Relaxed structures from a DFT study of S substituting for Ni at the Σ5 (210)[001] symmetric tilt grain boundary in fluorite NiSi2

They can include metastable forms and reference structures, such as a clean host or a free molecule. Learned potentials proposed many of the starting structures, and made any amorphous part.

A slab (83 Ni, 1 S and 168 Si atoms), relaxed in r2SCAN with the first 42 atoms held:
252
Lattice="10.7722 0 0 5.3861 12.0437 0 0 0 38.74" pbc="T T F"
Si 4.012 5.509 17.195
Si 6.872 5.541 17.186
Si 9.374 5.605 17.165
Si 12.158 5.59 17.237
Si 12.091 11.531 17.195
Si 6.681 11.626 17.165
Si 9.465 11.612 17.237
Si 14.951 11.562 17.186
Ni 5.518 3.776 17.561
Ni 10.69 3.77 17.592
Ni 7.997 9.792 17.592
Ni 13.597 9.798 17.561
Si 9.658 1.778 18.172
Si 6.965 7.8 18.172
Si 6.601 1.78 18.279
Si 3.908 7.803 18.279
Si 2.777 2.06 18.673
Si 10.856 8.082 18.673
Si 12.164 4.05 19.293
Si 4.039 4.059 19.288
Ni 2.717 5.968 19.281
Si 9.471 10.072 19.293
Si 12.118 10.081 19.288
Ni 10.796 11.989 19.281
Si 9.286 4.133 19.361
Si 6.593 10.155 19.361
Si 6.804 3.947 19.474
Si 14.883 9.969 19.474
Ni 10.624 0.05 19.753
Ni 7.931 6.073 19.753
Si 1.223 1.742 20.458
Si 4.324 1.721 20.476
Ni 6.716 1.801 20.549
Si 9.167 1.834 20.487
Si 12.403 7.743 20.476
Ni 4.023 7.823 20.549
Si 9.302 7.764 20.458
Si 6.474 7.856 20.487
Ni 10.736 3.636 21.116
Ni 8.043 9.658 21.116
Ni 5.267 3.76 21.173
Ni 13.346 9.782 21.173
S 10.705 3.378 5.973
Si 9.41 1.526 6.413
Si 1.369 1.607 6.501
Si 6.712 7.758 6.48
Si 9.082 8.116 6.789
Ni 8.049 6.019 7.136
Ni 5.424 11.898 7.096
Si 6.989 10.091 7.459
Si 4.19 4.098 7.577
Si 6.661 4.179 7.555
Si 9.397 4.196 7.593
Si 12.147 10.222 7.649
Si 14.662 10.182 7.567
Ni 9.481 10.196 7.7
Ni 8.075 2.332 8.146
Ni 2.82 2.276 8.169
Ni 5.262 8.35 8.169
Ni 10.909 8.324 8.202
Si 3.933 6.455 8.533
Si 4.116 0.402 8.577
Si 6.685 0.51 8.63
Si 12.2 6.519 8.676
Si 9.534 6.561 8.735
Si 9.442 0.524 8.788
Si 1.357 0.599 8.806
Si 6.655 6.583 8.778
Ni 10.793 4.775 9.414
Ni 5.4 4.796 9.514
Ni 8.017 10.837 9.489
Ni 13.454 10.854 9.531
Si 1.404 2.999 9.846
Si 9.454 9.066 9.84
Si 4.055 2.98 9.929
Si 6.754 2.974 9.905
Si 9.446 2.988 9.904
Si 6.693 9.001 9.877
Si 12.159 8.983 9.949
Si 14.793 9.03 9.925
Ni 5.388 1.17 10.518
Ni 8.105 7.231 10.526
Ni 10.769 1.213 10.591
Ni 13.511 7.199 10.56
Si 9.446 5.421 11.128
Si 12.15 5.419 11.122
Si 9.437 11.447 11.145
Si 4.043 5.424 11.174
Si 6.766 5.44 11.171
Si 6.722 11.458 11.179
Si 12.104 11.465 11.19
Si 14.828 11.457 11.196
Ni 8.092 3.618 11.744
Ni 2.705 3.625 11.787
Ni 5.399 9.636 11.751
Ni 10.79 9.64 11.771
Si 1.357 1.844 12.327
Si 4.057 1.814 12.298
Si 6.741 1.808 12.29
Si 9.435 1.829 12.345
Si 4.063 7.826 12.316
Si 6.752 7.842 12.308
Si 12.142 7.83 12.316
Si 9.433 7.85 12.307
Ni 10.793 6.055 12.937
Ni 2.714 0.046 12.958
Ni 8.081 0.039 12.98
Ni 5.404 6.052 12.972
Si 6.741 4.249 13.522
Si 9.452 4.262 13.512
Si 6.76 10.284 13.52
Si 14.813 10.271 13.527
Si 4.053 4.248 13.573
Si 12.131 4.258 13.571
Si 9.439 10.278 13.562
Si 12.127 10.266 13.578
Ni 5.41 2.422 14.074
Ni 10.778 2.453 14.111
Ni 13.488 8.448 14.091
Ni 8.082 8.469 14.093
Si 9.426 0.667 14.745
Si 6.737 6.683 14.742
Si 9.456 6.709 14.739
Si 6.752 0.648 14.761
Si 1.377 0.691 14.75
Si 4.038 0.674 14.775
Si 4.063 6.669 14.752
Si 12.115 6.692 14.767
Ni 8.1 4.903 15.272
Ni 5.402 10.926 15.274
Ni 2.704 4.901 15.369
Ni 10.777 10.918 15.369
Si 4.078 3.056 15.939
Si 6.773 3.056 15.855
Si 9.421 3.099 15.861
Si 4.08 9.077 15.862
Si 6.729 9.119 15.856
Si 12.158 9.077 15.946
Si 12.108 3.092 15.956
Si 9.409 9.107 15.951
Ni 10.767 7.325 16.549
Ni 2.688 1.306 16.555
Ni 8.095 1.273 16.568
Ni 5.405 7.294 16.562
Si 12.157 5.448 21.507
Si 4.002 5.647 21.487
Si 9.464 11.471 21.507
Si 12.081 11.669 21.487
Si 9.383 5.471 21.585
Si 6.691 11.494 21.585
Si 6.712 5.463 21.666
Si 14.791 11.486 21.666
Ni 2.716 1.216 22.197
Ni 10.795 7.237 22.195
Ni 8.157 1.229 22.425
Ni 5.464 7.251 22.424
Si 1.356 3.011 22.842
Si 6.722 3.005 22.783
Si 9.435 9.033 22.842
Si 14.801 9.027 22.782
Si 4.016 3.033 22.877
Si 9.463 3.027 22.934
Si 6.771 9.048 22.934
Si 12.095 9.055 22.877
Ni 8.104 4.832 23.442
Ni 2.672 4.867 23.364
Ni 5.412 10.853 23.442
Ni 10.752 10.889 23.364
Si 1.389 0.596 24.016
Si 4.038 0.62 24.007
Si 9.468 6.618 24.016
Si 12.117 6.642 24.006
Si 6.737 0.591 24.079
Si 9.473 0.592 24.11
Si 4.043 6.613 24.078
Si 6.78 6.614 24.109
Ni 5.387 2.395 24.644
Ni 13.466 8.417 24.643
Ni 10.851 2.389 24.691
Ni 8.158 8.411 24.691
Si 4.049 4.214 25.195
Si 6.739 4.182 25.232
Si 9.461 4.192 25.241
Si 12.161 4.219 25.221
Si 6.768 10.214 25.241
Si 9.468 10.242 25.221
Si 12.128 10.236 25.195
Si 14.819 10.203 25.232
Ni 10.803 6.005 25.789
Ni 8.11 12.027 25.79
Ni 5.393 5.979 25.869
Ni 13.472 12.001 25.87
Si 4.072 1.77 26.446
Si 12.152 7.792 26.445
Si 1.395 1.758 26.468
Si 6.737 1.777 26.458
Si 9.444 1.757 26.452
Si 4.044 7.799 26.458
Si 6.751 7.779 26.452
Si 9.474 7.78 26.468
Ni 2.746 3.578 27.003
Ni 8.096 3.551 27.009
Ni 5.403 9.573 27.009
Ni 10.825 9.599 27.004
Si 9.424 5.382 27.587
Si 12.163 5.387 27.581
Si 6.731 11.404 27.587
Si 9.47 11.409 27.581
Si 6.749 5.34 27.677
Si 4.069 5.364 27.678
Si 12.148 11.385 27.678
Si 14.828 11.362 27.678
Ni 10.785 1.121 28.192
Ni 5.409 1.159 28.22
Ni 8.092 7.143 28.191
Ni 13.488 7.182 28.22
Si 1.337 2.937 28.802
Si 9.416 8.959 28.802
Si 4.051 2.944 28.889
Si 9.451 2.913 28.853
Si 6.758 8.935 28.853
Si 12.13 8.966 28.889
Si 6.771 2.967 28.96
Si 4.077 8.99 28.96
Ni 10.787 4.752 29.221
Ni 8.095 10.774 29.221
Ni 5.402 4.743 29.411
Ni 13.482 10.765 29.411
Si 3.985 0.491 29.995
Si 6.826 0.53 30.021
Si 12.064 6.512 29.996
Si 4.132 6.552 30.021
Si 9.499 0.491 30.106
Si 6.805 6.513 30.104
Si 1.239 0.383 30.212
Si 9.317 6.405 30.211
Ni 2.582 2.254 30.549
Ni 10.661 8.276 30.549
Ni 8.193 2.324 30.627
Ni 5.5 8.345 30.627
Si 9.596 4.101 31.179
Si 12.042 4.115 31.161
Si 6.904 10.122 31.179
Si 9.35 10.137 31.161
Si 4.048 4.04 31.254
Si 12.126 10.063 31.254
Ni 2.7 5.903 31.626
Ni 10.779 11.926 31.625
Si 6.528 1.873 32.074
Si 3.836 7.893 32.075
Si 4.155 1.775 32.237
Si 12.235 7.797 32.236

A slab (84 Ni and 168 Si atoms), relaxed in r2SCAN with the first 42 atoms held:
252
Lattice="10.7722 0 0 5.3861 12.0437 0 0 0 38.74" pbc="T T F"
Si 4.012 5.509 17.195
Si 6.872 5.541 17.186
Si 9.374 5.605 17.165
Si 12.158 5.59 17.237
Si 12.091 11.531 17.195
Si 6.681 11.626 17.165
Si 9.465 11.612 17.237
Si 14.951 11.562 17.186
Ni 5.518 3.776 17.561
Ni 10.69 3.77 17.592
Ni 7.997 9.792 17.592
Ni 13.597 9.798 17.561
Si 9.658 1.778 18.172
Si 6.965 7.8 18.172
Si 6.601 1.78 18.279
Si 3.908 7.803 18.279
Si 2.777 2.06 18.673
Si 10.856 8.082 18.673
Si 12.164 4.05 19.293
Si 4.039 4.059 19.288
Ni 2.717 5.968 19.281
Si 9.471 10.072 19.293
Si 12.118 10.081 19.288
Ni 10.796 11.989 19.281
Si 9.286 4.133 19.361
Si 6.593 10.155 19.361
Si 6.804 3.947 19.474
Si 14.883 9.969 19.474
Ni 10.624 0.05 19.753
Ni 7.931 6.073 19.753
Si 1.223 1.742 20.458
Si 4.324 1.721 20.476
Ni 6.716 1.801 20.549
Si 9.167 1.834 20.487
Si 12.403 7.743 20.476
Ni 4.023 7.823 20.549
Si 9.302 7.764 20.458
Si 6.474 7.856 20.487
Ni 10.736 3.636 21.116
Ni 8.043 9.658 21.116
Ni 5.267 3.76 21.173
Ni 13.346 9.782 21.173
Si 9.598 1.788 6.547
Si 6.793 7.759 6.497
Si 1.226 1.915 6.69
Si 9.16 8.086 6.786
Ni 8.125 5.986 7.142
Ni 5.465 11.953 7.136
Si 9.636 4.176 7.5
Si 7.028 10.137 7.47
Si 14.69 10.218 7.546
Si 4.149 4.168 7.611
Si 6.658 4.203 7.559
Si 12.169 10.205 7.638
Ni 12.03 4.02 7.656
Ni 9.523 10.163 7.71
Ni 5.325 8.389 8.144
Ni 2.905 2.276 8.19
Ni 8.058 2.373 8.15
Ni 10.962 8.273 8.203
Si 12.208 6.372 8.531
Si 4.147 0.385 8.559
Si 6.705 0.523 8.599
Si 3.994 6.511 8.566
Si 9.421 0.546 8.76
Si 1.447 0.554 8.8
Si 6.704 6.593 8.772
Si 9.518 6.574 8.803
Ni 5.409 4.836 9.516
Ni 10.756 4.792 9.524
Ni 8.072 10.809 9.509
Ni 13.467 10.866 9.515
Si 1.401 3.006 9.819
Si 9.494 9.036 9.847
Si 4.098 3 9.95
Si 6.747 3.002 9.907
Si 9.418 2.988 9.908
Si 6.713 9.01 9.889
Si 14.809 9.032 9.897
Si 12.173 9.008 9.95
Ni 5.421 1.172 10.511
Ni 13.506 7.186 10.5
Ni 10.794 1.21 10.56
Ni 8.099 7.242 10.56
Si 4.046 5.432 11.178
Si 6.766 5.446 11.188
Si 9.423 5.433 11.181
Si 12.162 5.433 11.153
Si 6.737 11.448 11.172
Si 9.468 11.451 11.155
Si 12.123 11.46 11.187
Si 14.839 11.466 11.184
Ni 5.39 9.637 11.744
Ni 2.718 3.621 11.776
Ni 8.086 3.614 11.756
Ni 10.807 9.644 11.787
Si 1.364 1.839 12.322
Si 4.068 1.805 12.29
Si 6.747 1.803 12.3
Si 9.446 1.827 12.325
Si 4.055 7.822 12.291
Si 12.154 7.823 12.288
Si 6.747 7.852 12.323
Si 9.442 7.865 12.324
Ni 2.721 0.041 12.957
Ni 8.093 0.039 12.979
Ni 5.398 6.058 12.977
Ni 10.799 6.067 12.958
Si 6.735 4.25 13.526
Si 9.457 4.262 13.52
Si 6.76 10.283 13.516
Si 14.816 10.272 13.522
Si 4.056 4.248 13.577
Si 12.136 4.256 13.562
Si 9.445 10.277 13.566
Si 12.139 10.271 13.582
Ni 5.406 2.42 14.076
Ni 10.78 2.452 14.104
Ni 13.491 8.441 14.074
Ni 8.082 8.474 14.103
Si 1.38 0.691 14.746
Si 9.431 0.667 14.746
Si 6.736 6.687 14.745
Si 9.457 6.714 14.747
Si 6.756 0.648 14.755
Si 4.039 0.672 14.778
Si 4.064 6.669 14.755
Si 12.12 6.696 14.777
Ni 8.098 4.905 15.273
Ni 5.404 10.926 15.271
Ni 2.702 4.898 15.367
Ni 10.782 10.919 15.37
Si 4.078 3.054 15.941
Si 6.772 3.056 15.856
Si 9.422 3.098 15.859
Si 4.08 9.078 15.855
Si 6.728 9.121 15.859
Si 12.16 9.075 15.939
Si 12.107 3.088 15.956
Si 9.412 9.11 15.956
Ni 2.688 1.305 16.555
Ni 8.095 1.273 16.565
Ni 5.403 7.295 16.565
Ni 10.768 7.328 16.555
Si 12.157 5.449 21.507
Si 4.002 5.647 21.487
Si 9.464 11.471 21.507
Si 12.081 11.669 21.487
Si 9.384 5.471 21.585
Si 6.69 11.493 21.585
Si 6.712 5.463 21.666
Si 14.791 11.485 21.666
Ni 2.716 1.215 22.196
Ni 10.795 7.237 22.196
Ni 8.157 1.229 22.425
Ni 5.464 7.251 22.425
Si 1.356 3.011 22.842
Si 6.722 3.005 22.783
Si 9.435 9.033 22.842
Si 14.801 9.027 22.783
Si 4.016 3.032 22.877
Si 9.463 3.026 22.934
Si 6.77 9.048 22.934
Si 12.095 9.054 22.876
Ni 8.105 4.832 23.442
Ni 2.672 4.867 23.364
Ni 5.411 10.854 23.442
Ni 10.751 10.889 23.363
Si 1.389 0.596 24.016
Si 4.038 0.62 24.006
Si 9.468 6.618 24.016
Si 12.117 6.641 24.006
Si 6.737 0.591 24.078
Si 9.473 0.592 24.109
Si 4.043 6.613 24.078
Si 6.78 6.613 24.109
Ni 5.387 2.394 24.643
Ni 13.466 8.416 24.643
Ni 10.85 2.389 24.691
Ni 8.158 8.411 24.691
Si 4.049 4.213 25.195
Si 6.74 4.181 25.232
Si 9.461 4.191 25.241
Si 12.161 4.219 25.221
Si 6.768 10.213 25.241
Si 9.468 10.241 25.221
Si 12.128 10.235 25.195
Si 14.819 10.203 25.232
Ni 10.803 6.004 25.79
Ni 8.11 12.026 25.79
Ni 5.393 5.978 25.869
Ni 13.472 12 25.869
Si 4.073 1.769 26.445
Si 12.152 7.791 26.445
Si 1.395 1.757 26.468
Si 6.737 1.776 26.458
Si 9.444 1.756 26.452
Si 4.044 7.798 26.458
Si 6.751 7.778 26.452
Si 9.474 7.779 26.468
Ni 2.746 3.577 27.003
Ni 8.096 3.551 27.009
Ni 5.403 9.572 27.009
Ni 10.826 9.599 27.003
Si 9.424 5.381 27.587
Si 12.163 5.386 27.581
Si 6.731 11.403 27.587
Si 9.47 11.408 27.581
Si 6.749 5.339 27.677
Si 4.069 5.362 27.678
Si 12.148 11.384 27.678
Si 14.828 11.361 27.677
Ni 10.785 1.12 28.191
Ni 5.409 1.159 28.22
Ni 8.092 7.142 28.191
Ni 13.488 7.181 28.22
Si 1.337 2.936 28.802
Si 9.416 8.958 28.802
Si 4.051 2.943 28.889
Si 9.451 2.913 28.852
Si 6.758 8.934 28.853
Si 12.13 8.965 28.889
Si 6.771 2.967 28.96
Si 4.078 8.988 28.96
Ni 10.788 4.751 29.221
Ni 8.095 10.773 29.221
Ni 5.402 4.742 29.411
Ni 13.481 10.764 29.411
Si 3.985 0.49 29.995
Si 6.826 0.529 30.021
Si 12.064 6.512 29.995
Si 4.133 6.551 30.021
Si 9.499 0.49 30.105
Si 6.806 6.512 30.105
Si 1.239 0.382 30.211
Si 9.318 6.404 30.212
Ni 2.582 2.253 30.549
Ni 10.661 8.274 30.549
Ni 8.193 2.322 30.626
Ni 5.5 8.345 30.627
Si 9.597 4.099 31.179
Si 12.043 4.114 31.161
Si 6.904 10.121 31.179
Si 9.35 10.136 31.161
Si 4.048 4.04 31.253
Si 12.127 10.061 31.254
Ni 2.701 5.903 31.626
Ni 10.78 11.924 31.626
Si 6.529 1.871 32.075
Si 3.835 7.894 32.074
Si 4.156 1.774 32.236
Si 12.235 7.795 32.237

A slab (83 Ni, 1 S and 168 Si atoms), relaxed in r2SCAN with the first 42 atoms held:
252
Lattice="10.7722 0 0 5.3861 12.0437 0 0 0 38.74" pbc="T T F"
Si 4.012 5.509 17.195
Si 6.872 5.541 17.186
Si 9.374 5.605 17.165
Si 12.158 5.59 17.237
Si 12.091 11.531 17.195
Si 6.681 11.626 17.165
Si 9.465 11.612 17.237
Si 14.951 11.562 17.186
Ni 5.518 3.776 17.561
Ni 10.69 3.77 17.592
Ni 7.997 9.792 17.592
Ni 13.597 9.798 17.561
Si 9.658 1.778 18.172
Si 6.965 7.8 18.172
Si 6.601 1.78 18.279
Si 3.908 7.803 18.279
Si 2.777 2.06 18.673
Si 10.856 8.082 18.673
Si 12.164 4.05 19.293
Si 4.039 4.059 19.288
Ni 2.717 5.968 19.281
Si 9.471 10.072 19.293
Si 12.118 10.081 19.288
Ni 10.796 11.989 19.281
Si 9.286 4.133 19.361
Si 6.593 10.155 19.361
Si 6.804 3.947 19.474
Si 14.883 9.969 19.474
Ni 10.624 0.05 19.753
Ni 7.931 6.073 19.753
Si 1.223 1.742 20.458
Si 4.324 1.721 20.476
Ni 6.716 1.801 20.549
Si 9.167 1.834 20.487
Si 12.403 7.743 20.476
Ni 4.023 7.823 20.549
Si 9.302 7.764 20.458
Si 6.474 7.856 20.487
Ni 10.736 3.636 21.116
Ni 8.043 9.658 21.116
Ni 5.267 3.76 21.173
Ni 13.346 9.782 21.173
Si 9.517 1.74 6.508
Si 6.821 7.761 6.506
Si 1.121 2.018 6.763
Si 9.196 8.043 6.765
Ni 8.137 5.955 7.136
Ni 5.445 11.976 7.136
Si 9.697 4.138 7.478
Si 6.623 4.197 7.548
Si 7.006 10.158 7.477
Si 14.701 10.219 7.548
Si 4.099 4.179 7.63
Si 12.178 10.201 7.631
Ni 12.172 4.111 7.698
Ni 9.482 10.135 7.699
Ni 8.036 2.372 8.143
Ni 5.342 8.394 8.143
Ni 2.886 2.255 8.202
Ni 10.964 8.276 8.202
Si 12.218 6.393 8.549
Si 4.14 0.372 8.55
Si 6.696 0.513 8.59
Si 4.003 6.534 8.589
Si 1.441 0.542 8.798
Si 9.408 0.559 8.764
Si 6.714 6.581 8.764
Si 9.52 6.564 8.798
Ni 5.393 4.841 9.512
Ni 10.762 4.783 9.516
Ni 8.069 10.805 9.515
Ni 13.472 10.863 9.512
Si 1.409 3.008 9.841
Si 9.488 9.03 9.842
Si 6.737 3.008 9.899
Si 9.411 2.986 9.894
Si 4.043 9.03 9.899
Si 6.718 9.007 9.894
Si 4.093 2.993 9.951
Si 12.172 9.014 9.951
Ni 5.422 1.17 10.507
Ni 13.502 7.192 10.507
Ni 10.792 1.211 10.558
Ni 8.099 7.233 10.558
Si 4.044 5.435 11.184
Si 6.76 5.444 11.184
Si 9.427 5.428 11.174
Si 12.16 5.431 11.154
Si 6.734 11.45 11.174
Si 9.467 11.452 11.154
Si 12.123 11.457 11.185
Si 14.839 11.466 11.184
Ni 8.084 3.614 11.747
Ni 5.391 9.636 11.747
Ni 2.723 3.622 11.784
Ni 10.802 9.644 11.784
Si 1.362 1.841 12.321
Si 4.071 1.804 12.291
Si 6.748 1.802 12.296
Si 9.442 1.828 12.322
Si 4.054 7.824 12.296
Si 6.749 7.85 12.322
Si 12.15 7.826 12.291
Si 9.441 7.862 12.321
Ni 2.719 0.043 12.957
Ni 8.092 0.037 12.978
Ni 5.399 6.059 12.977
Ni 10.799 6.065 12.957
Si 6.736 4.249 13.523
Si 9.454 4.261 13.516
Si 6.761 10.284 13.517
Si 14.815 10.271 13.523
Si 4.057 4.248 13.581
Si 12.136 4.256 13.565
Si 9.443 10.278 13.565
Si 12.136 10.27 13.581
Ni 5.41 2.419 14.077
Ni 10.777 2.452 14.102
Ni 13.489 8.441 14.076
Ni 8.084 8.474 14.102
Si 1.378 0.691 14.746
Si 9.43 0.666 14.745
Si 6.737 6.688 14.745
Si 9.457 6.713 14.746
Si 6.756 0.647 14.756
Si 4.039 0.673 14.777
Si 4.063 6.669 14.755
Si 12.118 6.695 14.777
Ni 8.098 4.904 15.271
Ni 5.404 10.926 15.272
Ni 2.702 4.898 15.369
Ni 10.781 10.92 15.37
Si 4.079 3.054 15.941
Si 6.773 3.056 15.857
Si 9.422 3.099 15.859
Si 4.08 9.078 15.856
Si 6.729 9.12 15.859
Si 12.158 9.076 15.94
Si 12.105 3.088 15.955
Si 9.412 9.11 15.955
Ni 2.687 1.305 16.555
Ni 8.096 1.273 16.565
Ni 5.403 7.295 16.565
Ni 10.766 7.327 16.554
Si 12.156 5.449 21.509
Si 4.003 5.648 21.487
Si 9.465 11.47 21.508
Si 12.081 11.67 21.485
Si 9.384 5.472 21.586
Si 6.69 11.492 21.587
Si 6.708 5.465 21.664
Si 14.792 11.485 21.666
Ni 2.717 1.214 22.199
Ni 10.796 7.241 22.188
Ni 8.159 1.227 22.423
Ni 5.463 7.253 22.426
Si 1.357 3.011 22.843
Si 6.722 3.002 22.782
Si 9.436 9.034 22.841
Si 14.799 9.028 22.788
Si 4.018 3.031 22.878
Si 9.462 3.026 22.933
Si 6.769 9.051 22.931
Si 12.097 9.055 22.882
Ni 8.097 4.83 23.435
Ni 2.675 4.87 23.364
Ni 5.412 10.854 23.443
Ni 10.754 10.89 23.364
Si 1.39 0.595 24.022
Si 4.037 0.617 24.015
Si 9.463 6.618 24.003
Si 12.115 6.644 23.999
Si 6.742 0.59 24.08
Si 9.475 0.593 24.11
Si 4.043 6.616 24.079
Si 6.778 6.613 24.111
Ni 5.392 2.393 24.65
Ni 10.851 2.389 24.688
Ni 8.156 8.412 24.681
Ni 13.462 8.417 24.658
Si 4.052 4.212 25.185
Si 6.741 4.183 25.231
Si 9.456 4.187 25.234
Si 12.16 4.218 25.219
Si 6.764 10.209 25.248
Si 9.469 10.238 25.221
Si 12.128 10.243 25.203
Si 14.821 10.206 25.234
Ni 10.793 6 25.759
Ni 8.105 12.015 25.802
Ni 5.392 5.982 25.875
Ni 13.482 12.005 25.875
Si 4.076 1.752 26.449
Si 6.751 7.79 26.445
Si 1.399 1.757 26.464
Si 6.74 1.769 26.462
Si 9.459 1.761 26.46
Si 4.034 7.799 26.467
Si 9.471 7.782 26.46
Si 12.132 7.775 26.451
Ni 2.752 3.561 26.985
Ni 8.101 3.554 27.009
Ni 5.4 9.577 27.02
Ni 10.821 9.6 27.003
Si 4.065 5.334 27.65
Si 9.434 5.402 27.576
Si 12.143 5.37 27.567
Si 6.745 11.398 27.617
Si 9.46 11.389 27.594
Si 6.744 5.336 27.691
Si 12.163 11.371 27.682
Si 14.845 11.387 27.687
Ni 5.413 1.13 28.228
Ni 10.818 1.145 28.207
Ni 8.082 7.156 28.174
Ni 13.442 7.16 28.234
Si 1.369 2.962 28.837
Si 9.447 8.928 28.834
Si 4.042 2.929 28.863
Si 6.778 2.949 28.92
Si 9.452 2.914 28.862
Si 6.74 8.922 28.88
Si 4.082 8.974 28.928
Si 12.143 8.979 28.881
Ni 10.776 4.761 29.209
Ni 8.103 10.755 29.271
Ni 5.395 4.704 29.436
Ni 13.512 10.764 29.422
Si 4.14 6.542 29.855
Si 3.961 0.52 30
Si 6.846 0.527 30.044
Si 9.52 0.513 30.11
Si 6.842 6.503 30.1
Si 1.271 0.425 30.241
Si 9.315 6.414 30.174
Si 12.357 6.454 30.349
Ni 10.745 8.191 30.548
Ni 8.172 2.335 30.621
Ni 2.647 2.366 30.626
Ni 5.455 8.258 30.631
Si 11.998 4.143 31.142
Si 9.568 4.132 31.151
Si 6.899 10.058 31.212
Si 9.393 10.102 31.183
Si 12.112 10.097 31.234
Si 4.525 3.813 31.392
Ni 10.76 11.944 31.608
Si 6.401 2.016 32.03
Si 3.737 7.161 32.046
Si 4.034 1.589 32.321
Si 12.249 7.974 32.405
S 4.128 5.234 33.022
